Relaxed structures from a DFT study of interstitial H near the interface of SiO2 on Si(001) (model 3)

They can include metastable forms and reference structures, such as a clean host or a free molecule. Learned potentials proposed many of the starting structures, and made any amorphous part.

A periodic cell (H7O69Si133, charge +1), relaxed in r2SCAN:
209
Lattice="10.8886 0 0 0 10.8886 0 0.5359 0.1607 30.0152" pbc="T T T"
O 2.822 8.213 0.128
O 8.331 2.726 0.232
Si 4.406 4.125 0.644
Si 1.666 7.125 0.594
Si 3.941 9.335 0.613
Si 1.302 1.304 0.716
Si 9.146 9.118 0.743
Si 7.262 1.587 0.772
Si 9.447 3.798 0.814
Si 7.462 7.396 0.764
Si 2.826 5.436 1.844
Si 5.587 8.232 1.933
Si 2.847 0.052 1.965
Si 8.339 5.538 1.959
Si 0.101 8.227 1.961
Si 5.685 2.786 2.057
Si 8.311 10.866 2.093
Si 0.062 2.648 2.162
Si 4.24 1.4 3.33
Si 1.502 4.109 3.32
Si 4.233 6.786 3.256
Si 1.469 9.585 3.34
Si 6.997 4.184 3.392
Si 9.728 6.808 3.371
Si 6.852 9.585 3.404
Si 9.648 1.29 3.507
Si 2.864 8.172 4.633
Si 2.869 2.757 4.689
Si 0.175 5.452 4.735
Si 5.571 5.489 4.715
Si 8.291 8.185 4.684
Si 5.545 0.057 4.765
Si 8.306 2.756 4.752
Si 0.158 10.868 4.809
Si 1.516 1.392 6.088
Si 6.93 1.41 6.107
Si 4.224 4.112 6.072
Si 9.693 4.092 6.096
Si 1.533 6.833 6.064
Si 6.943 6.84 6.078
Si 4.187 9.533 6.062
Si 9.644 9.513 6.104
Si 2.875 5.473 7.444
Si 8.309 5.458 7.425
Si 0.142 8.162 7.433
Si 5.571 8.2 7.434
Si 2.851 10.9 7.439
Si 8.299 10.914 7.449
Si 0.151 2.731 7.462
Si 5.576 2.764 7.452
Si 4.213 1.387 8.782
Si 9.665 1.374 8.827
Si 1.519 4.095 8.804
Si 6.957 4.109 8.81
Si 4.233 6.834 8.82
Si 9.679 6.799 8.791
Si 1.484 9.539 8.799
Si 6.923 9.563 8.805
Si 8.297 8.165 10.117
Si 5.557 0.054 10.153
Si 2.882 2.739 10.167
Si 8.301 2.744 10.189
Si 11.036 5.436 10.154
Si 5.606 5.468 10.173
Si 2.852 8.197 10.172
Si 11.028 10.889 10.177
Si 1.528 1.365 11.518
Si 6.889 1.408 11.543
Si 4.255 4.1 11.536
Si 9.69 4.097 11.546
Si 1.512 6.783 11.514
Si 6.973 6.826 11.532
Si 9.634 9.505 11.49
Si 4.201 9.599 11.524
Si 10.97 8.097 12.827
Si 5.588 8.231 12.817
Si 8.226 10.854 12.807
Si 11.071 2.717 12.866
Si 2.915 5.46 12.891
Si 8.333 5.463 12.919
Si 5.573 2.782 12.982
Si 2.86 10.935 12.951
Si 9.61 1.318 14.073
Si 1.437 9.444 14.129
Si 1.577 4.061 14.234
Si 4.284 6.901 14.206
Si 6.982 4.162 14.34
Si 9.68 6.796 14.328
Si 6.899 9.535 14.254
Si 4.212 1.424 14.383
Si 10.895 10.758 15.394
Si 8.391 2.683 15.535
Si 2.813 8.18 15.527
Si 11.112 5.394 15.597
Si 5.765 5.751 15.644
Si 8.289 8.21 15.636
Si 5.598 10.918 15.674
Si 3.06 2.982 15.771
O 1.081 0.891 16.104
Si 10.119 3.651 16.795
Si 7.282 1.159 16.928
Si 4.224 4.638 16.885
Si 1.794 6.565 16.901
Si 4.008 9.649 16.876
Si 9.417 9.768 16.923
Si 0.836 2.013 17.245
Si 6.927 7.13 17.223
O 2.35 2.612 17.268
O 3.024 5.623 17.451
O 8.355 10.914 17.46
H 3.123 10.563 17.654
O 6.76 2.005 18.234
O 5.017 4.034 18.184
H 9.71 4.033 18.162
O 1.067 7.193 18.225
Si 5.399 8.538 18.332
O 9.991 9.001 18.269
O 0.339 1.201 18.562
Si 6.311 3.404 18.9
O 7.549 4.466 18.977
O 9.544 6.448 19.019
Si 10.617 7.678 18.972
Si 7.963 6.042 19.109
O 6.01 9.779 19.254
O 4.76 7.498 19.489
Si 10.937 1.198 20.14
O 5.85 3.084 20.409
O 9.348 1.131 20.502
O 11.062 8.1 20.478
O 0.677 2.563 20.717
O 7.614 6.399 20.707
Si 5.698 10.361 20.73
O 4.686 0.727 20.807
O 0.727 10.745 20.769
O 3.28 2.917 21.061
Si 4.503 7.679 21.052
Si 4.743 2.285 21.256
Si 10.965 9.41 21.421
O 7.071 10.84 21.395
O 1.617 4.893 21.512
O 3.016 7.23 21.469
Si 8.629 0.225 21.645
Si 1.8 3.26 21.62
O 4.989 9.123 21.557
O 9.39 9.687 21.704
O 5.407 6.535 21.965
Si 7.051 6.069 22.169
Si 2.302 6.069 22.352
H 4.701 5.95 22.514
O 6.977 4.527 22.625
O 5.239 2.48 22.794
O 0.838 9.124 22.815
O 8.769 0.978 23.059
O 1.561 2.721 23.117
O 3.611 5.376 23.123
O 7.62 6.969 23.369
O 1.377 6.668 23.502
Si 6.231 3.454 23.621
H 1.984 3.132 23.877
Si 0.643 8.038 23.992
O 9.982 7.687 24.158
Si 8.128 1.196 24.518
O 7.254 2.566 24.474
O 5.361 4.352 24.656
Si 3.955 5.121 24.728
Si 8.555 7.213 24.697
O 7.199 10.801 24.906
O 2.73 4.225 25.264
O 4.089 6.574 25.376
O 1.26 8.559 25.366
O 9.352 1.411 25.544
O 8.694 5.807 25.494
O 7.967 8.378 25.653
O 5.45 8.838 25.734
H 2.774 10.549 25.766
Si 6.895 9.572 25.931
O 0.764 2.71 26.151
Si 2.111 9.43 26.444
Si 4.56 7.69 26.472
Si 2.037 3.587 26.609
Si 10.169 2.243 26.66
O 9.35 3.615 26.961
Si 8.972 5.195 26.98
O 3.24 8.414 27.056
O 3.149 2.648 27.292
O 5.289 4.198 27.409
O 6.946 10.209 27.418
O 1.653 4.818 27.561
O 10.202 6.041 27.639
O 5.418 6.872 27.576
O 1.112 10.004 27.572
O 5.397 1.477 27.726
O 7.614 5.381 27.823
O 10.375 1.224 27.901
Si 4.587 2.847 28.009
Si 6.037 5.468 28.125
Si 6.161 0.255 28.492
Si 0.585 5.553 28.538
Si 11.027 10.79 28.602
O 9.914 9.757 29.174
O 1.379 6.75 29.272
H 7.716 7.324 29.343
O 5.097 10.208 29.276
O 7.222 0.945 29.481
O 4.416 3.139 29.588
O 10.902 4.462 29.57
H 2.35 2.373 29.701
O 5.79 5.36 29.722
O 0.949 0.344 29.919

A periodic cell (H7O69Si133, charge +1), relaxed in r2SCAN:
209
Lattice="10.8886 0 0 0 10.8886 0 0.5359 0.1607 30.0152" pbc="T T T"
O 2.803 8.197 0.129
O 8.314 2.715 0.233
Si 4.391 4.119 0.64
Si 1.646 7.112 0.598
Si 3.921 9.315 0.627
Si 1.293 1.288 0.715
Si 9.139 9.104 0.743
Si 7.246 1.577 0.779
Si 9.429 3.784 0.825
Si 7.45 7.384 0.766
Si 2.808 5.421 1.844
Si 5.573 8.214 1.938
Si 2.833 0.039 1.973
Si 8.324 5.526 1.967
Si 0.088 8.216 1.97
Si 5.673 2.784 2.059
Si 8.298 10.852 2.092
Si 0.044 2.626 2.163
Si 4.229 1.392 3.331
Si 1.486 4.091 3.32
Si 4.217 6.769 3.26
Si 1.455 9.574 3.348
Si 6.985 4.173 3.401
Si 9.715 6.796 3.378
Si 6.839 9.571 3.405
Si 9.631 1.275 3.512
Si 2.852 8.159 4.636
Si 2.856 2.745 4.692
Si 0.163 5.438 4.737
Si 5.556 5.477 4.721
Si 8.279 8.174 4.689
Si 5.535 0.047 4.766
Si 8.294 2.744 4.758
Si 0.144 10.855 4.814
Si 1.504 1.381 6.091
Si 6.918 1.398 6.111
Si 4.21 4.1 6.076
Si 9.682 4.08 6.1
Si 1.521 6.82 6.067
Si 6.93 6.829 6.081
Si 4.176 9.523 6.063
Si 9.631 9.502 6.109
Si 8.298 5.447 7.428
Si 2.864 5.462 7.448
Si 5.56 8.191 7.437
Si 11.02 8.15 7.436
Si 2.84 10.89 7.441
Si 0.141 2.721 7.466
Si 5.564 2.753 7.456
Si 8.288 10.903 7.453
Si 4.201 1.377 8.785
Si 9.655 1.364 8.831
Si 1.508 4.085 8.807
Si 6.946 4.099 8.812
Si 4.223 6.824 8.823
Si 9.669 6.788 8.794
Si 1.474 9.528 8.801
Si 6.912 9.553 8.808
Si 8.289 8.156 10.119
Si 2.872 2.73 10.171
Si 8.292 2.736 10.192
Si 11.027 5.426 10.156
Si 5.597 5.459 10.176
Si 2.842 8.188 10.174
Si 5.547 10.934 10.155
Si 11.018 10.88 10.18
Si 1.517 1.357 11.521
Si 6.88 1.4 11.544
Si 4.247 4.091 11.538
Si 9.68 4.089 11.548
Si 1.503 6.773 11.515
Si 6.965 6.817 11.534
Si 9.625 9.496 11.493
Si 4.192 9.59 11.524
Si 10.961 8.086 12.828
Si 5.583 8.225 12.816
Si 8.218 10.846 12.809
Si 11.06 2.711 12.869
Si 2.907 5.451 12.893
Si 8.326 5.455 12.922
Si 5.567 2.775 12.985
Si 2.852 10.927 12.95
Si 9.599 1.312 14.076
Si 1.43 9.434 14.126
Si 1.566 4.057 14.237
Si 4.282 6.894 14.203
Si 6.977 4.155 14.344
Si 9.672 6.788 14.334
Si 6.891 9.529 14.257
Si 4.206 1.415 14.382
Si 10.89 10.751 15.389
Si 8.382 2.676 15.545
Si 2.814 8.175 15.52
Si 11.107 5.39 15.606
Si 5.764 5.749 15.644
Si 8.281 8.204 15.639
Si 5.589 10.911 15.678
Si 3.052 2.973 15.764
O 1.081 0.882 16.092
Si 10.121 3.638 16.797
Si 7.271 1.15 16.938
Si 4.219 4.631 16.872
Si 1.799 6.565 16.898
Si 4.002 9.639 16.879
Si 9.413 9.765 16.919
Si 0.837 1.996 17.239
Si 6.918 7.132 17.231
O 2.349 2.599 17.263
O 3.023 5.614 17.444
O 8.351 10.908 17.46
H 3.109 10.555 17.643
O 5.014 4.012 18.16
H 9.725 4.006 18.171
O 1.093 7.219 18.221
O 6.75 1.985 18.254
O 9.994 9.002 18.262
Si 5.382 8.531 18.351
O 0.333 1.175 18.549
Si 6.308 3.402 18.888
O 7.556 4.453 18.929
O 9.574 6.434 18.958
Si 10.63 7.679 18.957
Si 8.001 6.018 19.082
O 6.002 9.788 19.245
O 4.754 7.507 19.503
Si 10.932 1.188 20.128
O 5.85 3.147 20.412
O 9.338 1.114 20.486
O 11.035 8.093 20.475
O 0.667 2.554 20.694
O 7.749 6.305 20.723
Si 5.676 10.37 20.719
O 4.712 0.772 20.775
O 0.715 10.736 20.767
O 3.265 2.908 21.056
Si 4.526 7.658 21.089
Si 4.742 2.322 21.245
O 1.599 4.915 21.398
Si 10.955 9.402 21.417
O 7.061 10.805 21.404
O 3.022 7.233 21.476
O 4.939 9.162 21.549
Si 8.615 0.221 21.634
Si 1.781 3.294 21.583
O 9.381 9.683 21.725
O 5.497 6.657 21.948
Si 6.946 6.008 22.064
Si 2.34 6.021 22.307
O 7.044 4.548 22.698
O 5.259 2.499 22.779
O 0.822 9.115 22.817
O 8.744 0.991 23.043
O 1.507 2.8 23.093
O 3.507 5.214 23.092
O 1.369 6.628 23.442
O 7.515 7.059 23.424
H 6.904 7.818 23.419
Si 6.221 3.465 23.643
H 1.963 3.211 23.835
Si 0.665 7.983 23.948
O 9.98 7.614 24.099
Si 8.125 1.201 24.509
O 7.238 2.559 24.497
Si 3.924 5.106 24.642
O 5.352 4.356 24.668
Si 8.63 7.213 24.803
O 7.216 10.784 24.905
O 2.748 4.215 25.31
O 4.071 6.581 25.275
O 1.218 8.484 25.361
O 9.357 1.396 25.528
O 8.67 5.778 25.504
O 8.027 8.404 25.683
O 5.513 8.778 25.662
H 2.695 10.519 25.672
Si 6.904 9.58 25.948
O 0.755 2.708 26.161
Si 4.559 7.654 26.39
Si 2.087 9.396 26.394
Si 2.039 3.575 26.621
Si 10.171 2.215 26.655
O 9.326 3.574 26.968
Si 8.956 5.147 27.005
O 3.271 8.428 26.982
O 3.121 2.613 27.325
O 5.282 4.152 27.409
O 6.92 10.187 27.434
O 5.402 6.829 27.504
O 1.111 9.963 27.547
O 1.645 4.798 27.587
O 10.187 6.01 27.629
O 5.373 1.444 27.728
O 7.593 5.358 27.824
O 10.372 1.184 27.886
Si 4.567 2.817 28.017
Si 6.006 5.44 28.104
Si 6.137 0.24 28.513
Si 0.572 5.537 28.546
Si 11.038 10.756 28.587
O 9.924 9.73 29.17
O 1.351 6.747 29.274
H 7.702 7.308 29.345
O 5.082 10.187 29.292
O 7.206 0.934 29.486
O 4.417 3.113 29.598
O 10.874 4.456 29.577
H 2.341 2.379 29.719
O 5.746 5.365 29.7
O 0.973 0.322 29.89

A periodic cell (H7O69Si133, charge +1), relaxed in r2SCAN:
209
Lattice="10.8886 0 0 0 10.8886 0 0.5359 0.1607 30.0152" pbc="T T T"
O 2.821 8.195 0.144
O 8.329 2.705 0.238
Si 4.41 4.112 0.636
Si 1.668 7.104 0.606
Si 3.939 9.316 0.626
Si 1.299 1.29 0.72
Si 9.147 9.098 0.748
Si 7.259 1.564 0.772
Si 9.441 3.776 0.828
Si 7.46 7.377 0.767
Si 2.829 5.414 1.848
Si 5.586 8.211 1.941
Si 2.841 0.035 1.971
Si 8.334 5.519 1.966
Si 0.1 8.208 1.969
Si 5.685 2.772 2.055
Si 8.308 10.846 2.096
Si 0.054 2.623 2.174
Si 4.238 1.386 3.329
Si 1.5 4.088 3.322
Si 4.232 6.765 3.262
Si 1.466 9.568 3.347
Si 6.994 4.164 3.398
Si 9.725 6.79 3.377
Si 6.85 9.566 3.409
Si 9.641 1.268 3.516
Si 2.862 8.153 4.636
Si 2.866 2.739 4.692
Si 0.173 5.433 4.737
Si 5.568 5.469 4.721
Si 8.289 8.167 4.69
Si 5.542 0.041 4.766
Si 8.302 2.737 4.758
Si 0.154 10.847 4.815
Si 1.514 1.375 6.091
Si 6.926 1.392 6.111
Si 4.22 4.095 6.076
Si 9.691 4.075 6.099
Si 1.53 6.815 6.067
Si 6.94 6.822 6.081
Si 4.184 9.517 6.063
Si 9.64 9.495 6.11
Si 8.307 5.441 7.428
Si 2.872 5.456 7.447
Si 0.14 8.144 7.436
Si 5.568 8.184 7.435
Si 2.848 10.883 7.441
Si 0.149 2.714 7.465
Si 5.572 2.747 7.455
Si 8.295 10.897 7.451
Si 4.209 1.371 8.785
Si 9.662 1.357 8.829
Si 1.516 4.078 8.805
Si 6.954 4.092 8.811
Si 4.23 6.818 8.822
Si 9.677 6.782 8.794
Si 1.481 9.522 8.8
Si 6.919 9.546 8.807
Si 8.295 8.149 10.118
Si 2.879 2.724 10.169
Si 8.299 2.728 10.19
Si 11.034 5.419 10.155
Si 5.604 5.452 10.174
Si 2.848 8.181 10.173
Si 5.554 10.927 10.154
Si 11.025 10.873 10.178
Si 1.522 1.351 11.519
Si 6.887 1.392 11.544
Si 4.254 4.084 11.536
Si 9.686 4.082 11.546
Si 1.508 6.766 11.514
Si 6.971 6.809 11.532
Si 9.631 9.49 11.492
Si 4.197 9.585 11.521
Si 10.965 8.079 12.826
Si 5.587 8.218 12.811
Si 8.226 10.84 12.81
Si 11.065 2.703 12.868
Si 2.913 5.444 12.89
Si 8.332 5.447 12.919
Si 2.856 10.92 12.948
Si 5.572 2.767 12.982
Si 9.605 1.307 14.08
Si 1.43 9.43 14.124
Si 1.572 4.049 14.234
Si 4.285 6.889 14.199
Si 6.981 4.147 14.34
Si 9.675 6.781 14.331
Si 6.895 9.519 14.251
Si 4.207 1.409 14.379
Si 10.891 10.742 15.393
Si 8.388 2.674 15.546
Si 2.811 8.166 15.516
Si 11.112 5.383 15.6
Si 5.765 5.741 15.636
Si 8.279 8.193 15.637
Si 5.596 10.906 15.67
Si 3.054 2.966 15.764
O 1.087 0.858 16.112
Si 10.127 3.635 16.795
Si 7.278 1.143 16.93
Si 4.224 4.624 16.866
Si 1.801 6.555 16.898
Si 4.004 9.635 16.867
Si 9.411 9.75 16.917
Si 0.838 1.993 17.239
Si 6.934 7.099 17.233
O 2.353 2.591 17.265
O 3.033 5.613 17.448
O 8.345 10.891 17.463
H 3.13 10.539 17.67
O 5.024 4.008 18.155
H 9.744 4.002 18.172
O 1.091 7.204 18.22
O 6.742 1.959 18.257
Si 5.385 8.498 18.31
O 9.992 8.987 18.26
O 11.212 1.194 18.558
Si 6.322 3.394 18.877
O 7.574 4.431 18.911
O 9.569 6.419 18.961
Si 10.624 7.662 18.956
Si 7.994 6.003 19.113
O 5.999 9.743 19.26
O 4.75 7.514 19.507
Si 10.925 1.189 20.136
O 5.857 3.124 20.395
O 9.332 1.108 20.502
O 11.044 8.085 20.467
Si 5.718 10.474 20.637
O 0.658 2.548 20.723
O 7.695 6.313 20.704
O 4.689 0.794 20.787
O 0.717 10.73 20.752
O 3.252 2.944 21.009
Si 4.511 7.528 21.075
Si 4.726 2.376 21.247
Si 10.961 9.392 21.41
O 7.062 10.798 21.404
O 1.564 4.911 21.46
O 3.004 7.215 21.489
O 4.78 9.23 21.496
Si 1.777 3.291 21.601
Si 8.634 0.21 21.662
O 9.39 9.674 21.719
O 5.544 6.751 21.992
Si 7.04 6.112 22.171
H 4.213 9.581 22.201
Si 2.303 6.019 22.368
O 6.956 4.561 22.633
O 5.213 2.517 22.782
O 0.868 9.125 22.787
O 8.738 0.968 23.066
O 1.583 2.743 23.102
O 3.505 5.245 23.119
O 7.741 6.967 23.347
O 1.349 6.665 23.479
Si 6.207 3.502 23.622
H 1.994 3.184 23.855
Si 0.684 8.053 23.988
O 10.029 7.769 24.252
Si 8.093 1.205 24.526
O 7.22 2.567 24.453
O 5.342 4.358 24.682
Si 3.922 5.114 24.676
Si 8.598 7.22 24.707
O 7.172 10.799 24.909
O 2.737 4.201 25.304
O 4.04 6.579 25.33
O 1.387 8.609 25.306
O 9.323 1.419 25.543
O 8.741 5.814 25.505
O 7.954 8.366 25.657
O 5.436 8.823 25.698
Si 6.881 9.553 25.926
H 2.845 10.591 25.863
O 0.763 2.681 26.16
Si 4.551 7.658 26.435
Si 2.159 9.44 26.466
Si 2.038 3.559 26.624
Si 10.163 2.23 26.661
O 9.361 3.608 26.974
Si 8.984 5.189 26.989
O 3.265 8.403 27.077
O 3.136 2.611 27.323
O 5.299 4.153 27.414
O 6.927 10.176 27.419
O 5.42 6.831 27.525
O 1.644 4.782 27.587
O 1.102 9.971 27.562
O 5.389 1.444 27.73
O 10.203 6.031 27.674
O 7.614 5.365 27.816
O 10.359 1.193 27.891
Si 4.583 2.816 28.015
Si 6.034 5.439 28.104
Si 6.156 0.228 28.497
Si 0.588 5.529 28.559
Si 11.027 10.769 28.594
O 9.92 9.738 29.181
O 1.386 6.728 29.286
H 7.712 7.304 29.347
O 5.097 10.187 29.293
O 7.224 0.92 29.48
O 4.426 3.11 29.597
O 10.907 4.444 29.599
H 2.353 2.381 29.729
O 5.776 5.353 29.704
O 0.962 0.336 29.899

A periodic cell (H7O69Si133, charge -1), relaxed in r2SCAN:
209
Lattice="10.8886 0 0 0 10.8886 0 0.5359 0.1607 30.0152" pbc="T T T"
O 8.316 2.684 0.242
O 2.834 8.155 0.186
Si 1.66 7.092 0.638
Si 4.003 9.236 0.629
Si 1.261 1.24 0.658
Si 7.231 1.533 0.72
Si 4.427 4.053 0.745
Si 9.125 9.083 0.724
Si 9.447 3.753 0.787
Si 7.446 7.351 0.774
Si 2.847 5.415 1.879
Si 8.337 5.49 1.947
Si 2.852 10.893 1.9
Si 0.088 8.209 1.972
Si 5.595 8.159 2.001
Si 0.067 2.605 2.139
Si 5.69 2.689 2.107
Si 8.288 10.827 2.071
Si 4.217 1.326 3.335
Si 1.502 4.067 3.313
Si 4.231 6.74 3.31
Si 1.477 9.565 3.323
Si 7.001 4.136 3.392
Si 9.719 6.77 3.365
Si 6.857 9.55 3.42
Si 9.638 1.256 3.481
Si 2.857 8.15 4.643
Si 2.863 2.712 4.686
Si 8.313 2.72 4.75
Si 0.173 5.415 4.726
Si 5.578 5.434 4.733
Si 8.294 8.148 4.689
Si 0.157 10.842 4.789
Si 5.534 10.896 4.776
Si 1.507 1.361 6.085
Si 6.926 1.377 6.1
Si 4.22 4.065 6.074
Si 9.694 4.06 6.095
Si 1.526 6.8 6.06
Si 6.943 6.806 6.082
Si 4.181 9.496 6.078
Si 9.65 9.483 6.095
Si 2.874 5.441 7.437
Si 8.312 5.428 7.425
Si 0.141 8.133 7.431
Si 5.571 8.164 7.44
Si 2.845 10.874 7.439
Si 8.299 10.883 7.438
Si 0.152 2.704 7.463
Si 5.576 2.728 7.454
Si 9.661 1.347 8.821
Si 4.208 1.36 8.783
Si 1.517 4.07 8.802
Si 6.954 4.082 8.805
Si 4.229 6.801 8.82
Si 9.676 6.775 8.789
Si 1.48 9.513 8.796
Si 6.924 9.537 8.801
Si 11.036 5.415 10.149
Si 8.297 8.143 10.117
Si 5.557 10.919 10.148
Si 2.883 2.718 10.167
Si 8.3 2.721 10.181
Si 5.606 5.441 10.171
Si 2.85 8.174 10.165
Si 11.024 10.866 10.173
Si 1.523 1.346 11.513
Si 6.888 1.391 11.535
Si 4.256 4.079 11.535
Si 9.684 4.08 11.537
Si 1.508 6.765 11.507
Si 6.969 6.804 11.529
Si 9.632 9.486 11.49
Si 4.199 9.576 11.513
Si 10.97 8.078 12.825
Si 5.584 8.213 12.809
Si 8.223 10.839 12.802
Si 11.064 2.704 12.856
Si 2.916 5.449 12.881
Si 8.331 5.445 12.916
Si 2.86 10.915 12.938
Si 5.582 2.768 12.979
Si 9.601 1.313 14.065
Si 1.441 9.426 14.122
Si 1.569 4.059 14.216
Si 4.281 6.888 14.202
Si 6.893 9.52 14.242
Si 6.98 4.158 14.347
Si 9.672 6.785 14.326
Si 4.219 1.402 14.364
Si 10.899 10.753 15.371
Si 8.389 2.675 15.54
Si 2.823 8.174 15.528
Si 11.113 5.389 15.593
Si 5.774 5.769 15.646
Si 8.272 8.196 15.626
Si 3.075 2.983 15.721
Si 5.589 10.892 15.666
O 1.096 0.887 16.057
Si 10.139 3.633 16.783
Si 7.27 1.139 16.919
Si 4.229 4.633 16.856
Si 1.796 6.564 16.903
Si 4.014 9.63 16.897
Si 9.419 9.757 16.888
Si 0.868 2.003 17.212
O 2.38 2.606 17.213
Si 6.915 7.146 17.239
O 3.021 5.603 17.421
O 8.36 10.902 17.418
H 3.099 10.574 17.598
O 5.01 3.983 18.123
O 6.729 1.963 18.215
H 9.768 4.003 18.161
O 1.083 7.204 18.218
O 10.007 8.988 18.206
Si 5.395 8.554 18.406
O 0.395 1.208 18.528
O 7.572 4.424 18.79
Si 6.316 3.389 18.862
O 9.559 6.432 18.914
Si 10.614 7.676 18.954
Si 7.985 5.989 19.065
O 6.015 9.843 19.231
O 4.794 7.536 19.55
Si 10.962 1.25 20.113
O 9.358 1.191 20.379
O 5.878 3.144 20.377
O 11.002 8.141 20.448
O 7.663 6.24 20.632
O 4.676 0.821 20.719
O 0.707 2.619 20.666
Si 5.683 10.446 20.716
O 0.718 10.78 20.732
O 3.288 3.005 20.978
Si 4.739 2.364 21.226
Si 4.597 7.7 21.167
O 7.062 10.98 21.332
O 1.627 4.992 21.433
Si 10.916 9.463 21.393
O 3.069 7.297 21.51
O 4.955 9.243 21.531
Si 8.626 0.349 21.579
Si 1.82 3.369 21.568
O 9.346 9.784 21.631
O 5.57 6.732 22.004
Si 7.042 6.074 22.132
Si 2.35 6.114 22.359
O 6.945 4.532 22.618
O 5.205 2.518 22.763
O 0.769 9.183 22.781
O 8.845 1.191 22.919
O 1.589 2.82 23.063
O 3.509 5.315 23.154
O 7.927 6.881 23.194
O 1.326 6.733 23.436
Si 6.212 3.473 23.619
H 2.012 3.237 23.823
Si 0.661 8.109 23.985
Si 8.25 1.262 24.438
O 7.229 2.545 24.438
O 10.032 7.832 24.373
Si 8.552 7.261 24.646
O 5.345 4.328 24.693
Si 3.95 5.134 24.692
H 5.545 9.977 24.76
O 7.663 10.76 24.864
O 2.752 4.215 25.304
O 1.434 8.696 25.252
O 9.502 1.675 25.376
O 4.077 6.536 25.444
O 7.674 8.333 25.411
O 8.738 5.862 25.494
Si 6.632 9.621 25.707
H 3.016 10.452 26.136
O 0.766 2.806 26.267
O 5.513 8.545 26.517
Si 2.148 9.345 26.546
Si 10.155 2.336 26.66
Si 2.043 3.687 26.651
Si 4.424 7.458 26.758
Si 8.927 5.268 26.981
O 9.315 3.684 27.054
O 3.016 8.15 27.234
O 6.901 10.43 27.187
O 3.093 2.758 27.422
O 5.542 3.844 27.586
O 1.633 4.957 27.553
O 1.014 9.948 27.551
O 10.127 6.099 27.738
O 10.29 1.213 27.849
O 7.54 5.514 27.776
O 4.946 6.399 27.892
O 5.043 1.244 27.982
Si 4.514 2.735 28.162
Si 6.025 5.258 28.235
Si 6.143 11.033 28.439
Si 10.937 10.775 28.542
Si 0.539 5.581 28.555
O 9.833 9.747 29.168
O 5.322 9.936 29.33
O 7.174 0.946 29.425
O 1.298 6.745 29.38
H 7.642 7.297 29.367
H 2.275 2.305 29.632
O 10.911 4.419 29.561
O 4.285 3.144 29.722
O 0.852 0.314 29.892
O 5.998 5.128 29.867
